Relaxed structures from a DFT study of Mo((CH3)3CN)(N(CH3)2)2 adsorbed on Mo(321)

They can include metastable forms and reference structures, such as a clean host or a free molecule. Learned potentials proposed many of the starting structures, and made any amorphous part.

A slab (C8H21Mo100N3), relaxed in rev-vdW-DF2 with the first 45 atoms held:
132
Lattice="13.6343 0 0 -5.9991 12.2436 0 0 0 27.5" pbc="T T F"
Mo 0 0 6
Mo 2.363 1.36 6
Mo 4.727 2.721 6
Mo 7.09 4.081 6
Mo 9.453 5.442 6
Mo -1.818 6.802 6
Mo 0.545 8.162 6
Mo 2.909 9.523 6
Mo 5.272 10.883 6
Mo 9.271 0.291 6.841
Mo 11.635 1.652 6.841
Mo 0.364 3.012 6.841
Mo 2.727 4.373 6.841
Mo 5.09 5.733 6.841
Mo 7.453 7.093 6.841
Mo -3.818 8.454 6.841
Mo -1.454 9.814 6.841
Mo 0.909 11.175 6.841
Mo 4.908 0.583 7.683
Mo 7.272 1.943 7.683
Mo 9.635 3.304 7.683
Mo -1.636 4.664 7.683
Mo 0.727 6.025 7.683
Mo 3.09 7.385 7.683
Mo 5.454 8.745 7.683
Mo 7.817 10.106 7.683
Mo -3.454 11.466 7.683
Mo 0.545 0.875 8.525
Mo 2.909 2.235 8.525
Mo 5.272 3.595 8.525
Mo 7.635 4.956 8.525
Mo 9.998 6.316 8.525
Mo -1.272 7.677 8.525
Mo 1.091 9.037 8.525
Mo 3.454 10.397 8.525
Mo 5.817 11.758 8.525
Mo 9.817 1.166 9.366
Mo 12.18 2.526 9.366
Mo 0.909 3.887 9.366
Mo 3.272 5.247 9.366
Mo 5.636 6.608 9.366
Mo 7.999 7.968 9.366
Mo -3.272 9.328 9.366
Mo -0.909 10.689 9.366
Mo 1.454 12.049 9.366
Mo 3.098 0.104 10.189
Mo 5.462 1.474 10.224
Mo 7.822 2.832 10.216
Mo 10.196 4.189 10.216
Mo -1.072 5.552 10.219
Mo 1.279 6.914 10.209
Mo 3.646 8.268 10.214
Mo 6.009 9.638 10.218
Mo -5.269 11.001 10.215
Mo 12.392 0.423 11.073
Mo 1.13 1.776 11.058
Mo 3.463 3.145 11.064
Mo 5.83 4.501 11.088
Mo 8.21 5.853 11.064
Mo -3.057 7.213 11.062
Mo -0.697 8.584 11.07
Mo 1.666 9.949 11.072
Mo 4.027 11.306 11.066
Mo 8.023 0.708 11.909
Mo 10.386 2.076 11.905
Mo -0.851 3.421 11.924
Mo 1.511 4.777 11.944
Mo 3.84 6.163 11.911
Mo 6.212 7.508 11.916
Mo 8.572 8.857 11.901
Mo -2.725 10.23 11.852
Mo -0.367 11.586 11.925
Mo 3.621 1.004 12.739
Mo -4.709 11.846 12.732
Mo 5.996 2.35 12.802
Mo 8.367 3.7 12.772
Mo 10.744 5.071 12.761
Mo -0.535 6.431 12.769
Mo 1.819 7.789 12.768
Mo 4.182 9.159 12.77
Mo 6.552 10.497 12.766
Mo 12.858 1.23 13.465
Mo 6.408 5.359 13.483
Mo 8.721 6.68 13.484
Mo -2.565 8.07 13.48
Mo -0.227 9.42 13.475
Mo 2.157 10.772 13.476
Mo 4.509 12.125 13.484
Mo 1.638 2.518 13.705
Mo 4.017 3.986 13.657
Mo 8.543 1.518 14.236
Mo 10.903 2.887 14.227
Mo -0.413 4.275 14.235
Mo 1.96 5.691 14.23
Mo 4.349 7.035 14.205
Mo 6.715 8.334 14.23
Mo -4.503 9.682 14.215
Mo 6.17 0.24 14.287
Mo -2.222 11.018 14.328
Mo 3.748 1.845 15.227
H 6.533 3.022 15.704
H -4.454 12.089 15.743
N 4.639 0.02 15.752
N 4.533 3.749 15.811
N 1.645 1.976 15.871
H 6.396 4.8 15.948
H 0.005 0.637 16.169
C 5.952 3.802 16.21
C 1.107 0.675 16.318
H 1.183 3.982 16.444
H 2.805 4.847 16.42
C 3.836 4.642 16.745
C 1.04 2.949 16.794
H 4.366 5.614 16.811
H 0.637 10.716 16.801
H -0.053 2.77 16.857
H -1.735 9.826 16.915
H 6.972 0.191 17.153
C -1.149 11.91 17.194
H 6.062 3.696 17.308
H 1.303 0.517 17.398
H -3.076 10.895 17.422
C 0.331 11.576 17.418
C -2.004 10.687 17.552
H 1.452 2.864 17.821
H 3.791 4.213 17.768
H 3.404 1.14 17.936
H 5.1 1.73 17.861
C 4.461 0.86 18.08
H 0.514 11.328 18.476
H -1.838 10.393 18.601
H 4.592 0.612 19.146

A slab (C8H21Mo100N3), relaxed in rev-vdW-DF2 with the first 45 atoms held:
132
Lattice="13.6343 0 0 -5.9991 12.2436 0 0 0 27.5" pbc="T T F"
Mo 0 0 6
Mo 2.363 1.36 6
Mo 4.727 2.721 6
Mo 7.09 4.081 6
Mo 9.453 5.442 6
Mo -1.818 6.802 6
Mo 0.545 8.162 6
Mo 2.909 9.523 6
Mo 5.272 10.883 6
Mo 9.271 0.291 6.841
Mo 11.635 1.652 6.841
Mo 0.364 3.012 6.841
Mo 2.727 4.373 6.841
Mo 5.09 5.733 6.841
Mo 7.453 7.093 6.841
Mo -3.818 8.454 6.841
Mo -1.454 9.814 6.841
Mo 0.909 11.175 6.841
Mo 4.908 0.583 7.683
Mo 7.272 1.943 7.683
Mo 9.635 3.304 7.683
Mo -1.636 4.664 7.683
Mo 0.727 6.025 7.683
Mo 3.09 7.385 7.683
Mo 5.454 8.745 7.683
Mo 7.817 10.106 7.683
Mo -3.454 11.466 7.683
Mo 0.545 0.875 8.525
Mo 2.909 2.235 8.525
Mo 5.272 3.595 8.525
Mo 7.635 4.956 8.525
Mo 9.998 6.316 8.525
Mo -1.272 7.677 8.525
Mo 1.091 9.037 8.525
Mo 3.454 10.397 8.525
Mo 5.817 11.758 8.525
Mo 9.817 1.166 9.366
Mo 12.18 2.526 9.366
Mo 0.909 3.887 9.366
Mo 3.272 5.247 9.366
Mo 5.636 6.608 9.366
Mo 7.999 7.968 9.366
Mo -3.272 9.328 9.366
Mo -0.909 10.689 9.366
Mo 1.454 12.049 9.366
Mo 3.094 0.118 10.215
Mo 5.462 1.464 10.189
Mo 7.825 2.835 10.224
Mo 10.185 4.192 10.216
Mo -1.075 5.549 10.216
Mo 1.292 6.912 10.219
Mo 3.642 8.274 10.209
Mo 6.009 9.629 10.214
Mo -5.263 10.998 10.218
Mo 12.389 0.423 11.066
Mo 1.121 1.783 11.072
Mo 3.493 3.136 11.058
Mo 5.826 4.505 11.064
Mo 8.193 5.861 11.087
Mo -3.061 7.214 11.064
Mo -0.694 8.573 11.062
Mo 1.666 9.945 11.07
Mo 4.029 11.31 11.072
Mo 7.995 0.703 11.925
Mo 10.386 2.068 11.909
Mo -0.885 3.436 11.906
Mo 1.512 4.782 11.924
Mo 3.874 6.138 11.944
Mo 6.204 7.524 11.911
Mo 8.575 8.868 11.916
Mo -2.699 10.217 11.901
Mo -0.362 11.591 11.852
Mo 3.653 0.963 12.732
Mo 5.984 2.365 12.739
Mo 8.359 3.711 12.802
Mo 10.73 5.06 12.772
Mo -0.527 6.431 12.762
Mo 1.828 7.792 12.768
Mo 4.182 9.149 12.767
Mo 6.545 10.519 12.77
Mo -4.719 11.857 12.766
Mo 12.871 1.242 13.484
Mo 1.587 2.591 13.465
Mo 8.771 6.719 13.483
Mo -2.55 8.04 13.484
Mo -0.202 9.43 13.481
Mo 2.136 10.78 13.475
Mo 4.52 12.133 13.476
Mo 4.001 3.877 13.706
Mo 6.38 5.348 13.655
Mo 10.906 2.879 14.236
Mo -0.368 4.247 14.227
Mo 1.951 5.635 14.235
Mo 4.323 7.052 14.23
Mo 6.713 8.396 14.205
Mo -4.556 9.695 14.23
Mo -2.139 11.043 14.215
Mo 6.14 0.134 14.327
Mo 8.534 1.6 14.287
Mo 6.117 3.206 15.225
H 3.918 1.203 15.743
H 8.899 4.392 15.702
N 7.001 1.378 15.752
N 6.897 5.114 15.809
N 4.014 3.334 15.871
H 8.756 6.171 15.939
H 2.377 1.992 16.173
C 8.316 5.173 16.206
C 3.48 2.032 16.32
H 3.548 5.339 16.445
H 5.166 6.207 16.418
C 6.199 6.007 16.742
C 3.408 4.306 16.796
H 6.725 6.982 16.803
H 2.972 12.035 16.802
H 2.315 4.123 16.86
H 0.582 11.197 16.921
H 9.344 1.505 17.139
C 7.212 1.025 17.194
H 8.428 5.072 17.304
H 5.266 0.049 17.44
C 8.686 0.663 17.414
H 3.678 1.876 17.4
C 0.336 12.063 17.561
H 3.822 4.222 17.822
H 6.158 5.582 17.766
H 5.801 2.537 17.925
H 7.511 3.083 17.856
C 6.85 2.23 18.076
H 8.868 0.418 18.473
H 0.507 11.766 18.608
H 6.971 1.982 19.142

A slab (C8H21Mo100N3), relaxed in rev-vdW-DF2 with the first 45 atoms held:
132
Lattice="13.6343 0 0 -5.9991 12.2436 0 0 0 27.5" pbc="T T F"
Mo 0 0 6
Mo 2.363 1.36 6
Mo 4.727 2.721 6
Mo 7.09 4.081 6
Mo 9.453 5.442 6
Mo -1.818 6.802 6
Mo 0.545 8.162 6
Mo 2.909 9.523 6
Mo 5.272 10.883 6
Mo 9.271 0.291 6.841
Mo 11.635 1.652 6.841
Mo 0.364 3.012 6.841
Mo 2.727 4.373 6.841
Mo 5.09 5.733 6.841
Mo 7.453 7.093 6.841
Mo -3.818 8.454 6.841
Mo -1.454 9.814 6.841
Mo 0.909 11.175 6.841
Mo 4.908 0.583 7.683
Mo 7.272 1.943 7.683
Mo 9.635 3.304 7.683
Mo -1.636 4.664 7.683
Mo 0.727 6.025 7.683
Mo 3.09 7.385 7.683
Mo 5.454 8.745 7.683
Mo 7.817 10.106 7.683
Mo -3.454 11.466 7.683
Mo 0.545 0.875 8.525
Mo 2.909 2.235 8.525
Mo 5.272 3.595 8.525
Mo 7.635 4.956 8.525
Mo 9.998 6.316 8.525
Mo -1.272 7.677 8.525
Mo 1.091 9.037 8.525
Mo 3.454 10.397 8.525
Mo 5.817 11.758 8.525
Mo 9.817 1.166 9.366
Mo 12.18 2.526 9.366
Mo 0.909 3.887 9.366
Mo 3.272 5.247 9.366
Mo 5.636 6.608 9.366
Mo 7.999 7.968 9.366
Mo -3.272 9.328 9.366
Mo -0.909 10.689 9.366
Mo 1.454 12.049 9.366
Mo 3.097 0.118 10.216
Mo 5.461 1.479 10.219
Mo 7.824 2.843 10.221
Mo 10.187 4.198 10.217
Mo -1.082 5.55 10.193
Mo 1.277 6.914 10.22
Mo 3.642 8.27 10.216
Mo 6.013 9.63 10.211
Mo -5.257 10.996 10.212
Mo 12.392 0.411 11.061
Mo 1.124 1.778 11.076
Mo 3.484 3.152 11.075
Mo 5.844 4.509 11.076
Mo 8.218 5.865 11.074
Mo -3.038 7.223 11.063
Mo -0.711 8.583 11.09
Mo 1.665 9.946 11.066
Mo 4.027 11.294 11.064
Mo 8.021 0.712 11.907
Mo 10.369 2.048 11.88
Mo -0.904 3.404 11.854
Mo 1.455 4.759 11.877
Mo 3.827 6.139 11.916
Mo 6.199 7.51 11.902
Mo 8.607 8.865 11.916
Mo -2.695 10.236 11.917
Mo -0.34 11.612 11.9
Mo 10.748 5.037 12.735
Mo 3.643 0.99 12.777
Mo 5.999 2.368 12.775
Mo 8.365 3.706 12.77
Mo -0.543 6.392 12.753
Mo 1.835 7.795 12.767
Mo 4.202 9.136 12.778
Mo 6.565 10.507 12.756
Mo -4.721 11.877 12.763
Mo 12.871 1.245 13.471
Mo 1.628 2.642 13.479
Mo 3.972 4.002 13.499
Mo 6.331 5.346 13.491
Mo 8.719 6.694 13.452
Mo -0.201 9.421 13.513
Mo 2.149 10.761 13.484
Mo 4.518 12.107 13.47
Mo -2.475 8.053 13.686
Mo 6.189 0.173 14.219
Mo 8.533 1.518 14.223
Mo 10.894 2.844 14.234
Mo 6.733 8.351 14.231
Mo -4.573 9.728 14.222
Mo -2.19 11.082 14.226
Mo -0.402 4.218 14.314
Mo 1.969 5.718 14.316
Mo 4.436 7.032 14.289
Mo -0.549 6.559 15.401
H 9.615 6.053 15.675
N -2.476 7.516 15.825
H 3.544 8.316 15.801
H 10.441 4.346 15.889
N 1.287 6.75 15.958
N -1.115 4.57 16.313
C 9.966 6.851 16.358
H 3.958 6.6 16.454
H 9.143 7.584 16.469
H -1.264 9.149 16.452
H 1.367 9.397 16.453
C 11.209 4.017 16.627
H 11.256 2.896 16.655
C 3.493 7.597 16.663
C -2.141 8.578 16.791
H -2.987 9.292 16.887
H 0.858 4.291 17.058
C 2.022 7.407 17.061
C -0.175 4.038 17.321
H -0.26 2.936 17.374
H 10.155 6.402 17.353
C 1.428 8.788 17.37
H 4.081 8.058 17.47
H 10.825 4.318 17.622
H -1.947 8.152 17.798
H 0.421 8.689 17.798
H 2.422 5.545 18.137
H 2.056 9.319 18.103
H -0.4 4.449 18.324
C 1.968 6.53 18.323
H 0.927 6.382 18.645
H 2.518 7.017 19.142

A slab (C8H21Mo100N3), relaxed in rev-vdW-DF2 with the first 45 atoms held:
132
Lattice="13.6343 0 0 -5.9991 12.2436 0 0 0 27.5" pbc="T T F"
Mo 0 0 6
Mo 2.363 1.36 6
Mo 4.727 2.721 6
Mo 7.09 4.081 6
Mo 9.453 5.442 6
Mo -1.818 6.802 6
Mo 0.545 8.162 6
Mo 2.909 9.523 6
Mo 5.272 10.883 6
Mo 9.271 0.291 6.841
Mo 11.635 1.652 6.841
Mo 0.364 3.012 6.841
Mo 2.727 4.373 6.841
Mo 5.09 5.733 6.841
Mo 7.453 7.093 6.841
Mo -3.818 8.454 6.841
Mo -1.454 9.814 6.841
Mo 0.909 11.175 6.841
Mo 4.908 0.583 7.683
Mo 7.272 1.943 7.683
Mo 9.635 3.304 7.683
Mo -1.636 4.664 7.683
Mo 0.727 6.025 7.683
Mo 3.09 7.385 7.683
Mo 5.454 8.745 7.683
Mo 7.817 10.106 7.683
Mo -3.454 11.466 7.683
Mo 0.545 0.875 8.525
Mo 2.909 2.235 8.525
Mo 5.272 3.595 8.525
Mo 7.635 4.956 8.525
Mo 9.998 6.316 8.525
Mo -1.272 7.677 8.525
Mo 1.091 9.037 8.525
Mo 3.454 10.397 8.525
Mo 5.817 11.758 8.525
Mo 9.817 1.166 9.366
Mo 12.18 2.526 9.366
Mo 0.909 3.887 9.366
Mo 3.272 5.247 9.366
Mo 5.636 6.608 9.366
Mo 7.999 7.968 9.366
Mo -3.272 9.328 9.366
Mo -0.909 10.689 9.366
Mo 1.454 12.049 9.366
Mo 3.088 0.11 10.184
Mo 5.459 1.476 10.221
Mo 7.818 2.833 10.223
Mo 10.188 4.194 10.214
Mo -1.077 5.554 10.212
Mo 1.28 6.918 10.218
Mo 3.642 8.275 10.219
Mo 6.004 9.637 10.219
Mo -5.272 11.001 10.208
Mo 12.389 0.422 11.065
Mo 1.132 1.784 11.063
Mo 3.49 3.142 11.058
Mo 5.824 4.496 11.105
Mo 8.208 5.86 11.071
Mo -3.061 7.214 11.067
Mo -0.697 8.576 11.073
Mo 1.665 9.946 11.069
Mo 4.029 11.312 11.061
Mo -2.729 10.218 11.836
Mo 8.009 0.704 11.915
Mo 10.387 2.071 11.906
Mo -0.881 3.431 11.898
Mo 1.502 4.78 11.924
Mo 3.836 6.159 11.918
Mo 6.209 7.513 11.915
Mo 8.56 8.867 11.899
Mo -0.378 11.551 11.854
Mo -4.698 11.865 12.726
Mo 3.653 0.979 12.758
Mo 6.019 2.329 12.809
Mo 8.384 3.701 12.789
Mo 10.745 5.078 12.769
Mo -0.529 6.427 12.761
Mo 1.811 7.788 12.775
Mo 4.164 9.161 12.776
Mo 6.547 10.502 12.759
Mo 12.893 1.244 13.469
Mo 1.618 2.616 13.507
Mo 6.368 5.355 13.485
Mo 8.712 6.688 13.484
Mo -2.554 8.096 13.474
Mo -0.221 9.447 13.472
Mo 2.184 10.777 13.479
Mo 4.516 12.137 13.491
Mo 3.972 3.932 13.678
Mo 10.94 2.889 14.245
Mo -0.376 4.236 14.227
Mo 1.972 5.644 14.245
Mo 4.347 7.022 14.213
Mo 6.72 8.347 14.224
Mo -4.537 9.697 14.217
Mo 6.221 0.235 14.281
Mo 8.65 1.596 14.286
Mo -2.306 11.133 14.36
Mo 4.25 1.529 15.343
H 6.431 4.238 15.663
H 7.428 2.594 15.846
N 4.393 3.627 15.824
N -2.735 12.186 15.985
H -5.359 11.342 16.093
N 6.213 0.905 16.324
C 5.562 4.342 16.343
H 0.742 0.843 16.372
H 5.334 5.423 16.448
H 8.325 1.133 16.528
H 2.38 3.357 16.472
C 7.376 1.743 16.568
H 2.998 5.03 16.611
C 3.273 3.949 16.723
C -5.05 12.106 16.831
H -3.514 9.797 16.948
H -0.584 11.366 17.149
C -3.567 11.967 17.194
H 5.863 3.966 17.341
H 1.18 11.557 17.353
C 0.211 12.09 17.351
H 7.39 2.208 17.576
C -3.309 10.548 17.731
H -5.678 11.985 17.728
H 3.549 3.791 17.784
H 2.461 1.758 17.983
H -2.266 10.42 18.053
C 2.772 0.75 18.287
H 6.059 0.28 18.36
H 3.849 0.758 18.507
H -3.966 10.344 18.591
H 2.235 0.506 19.216
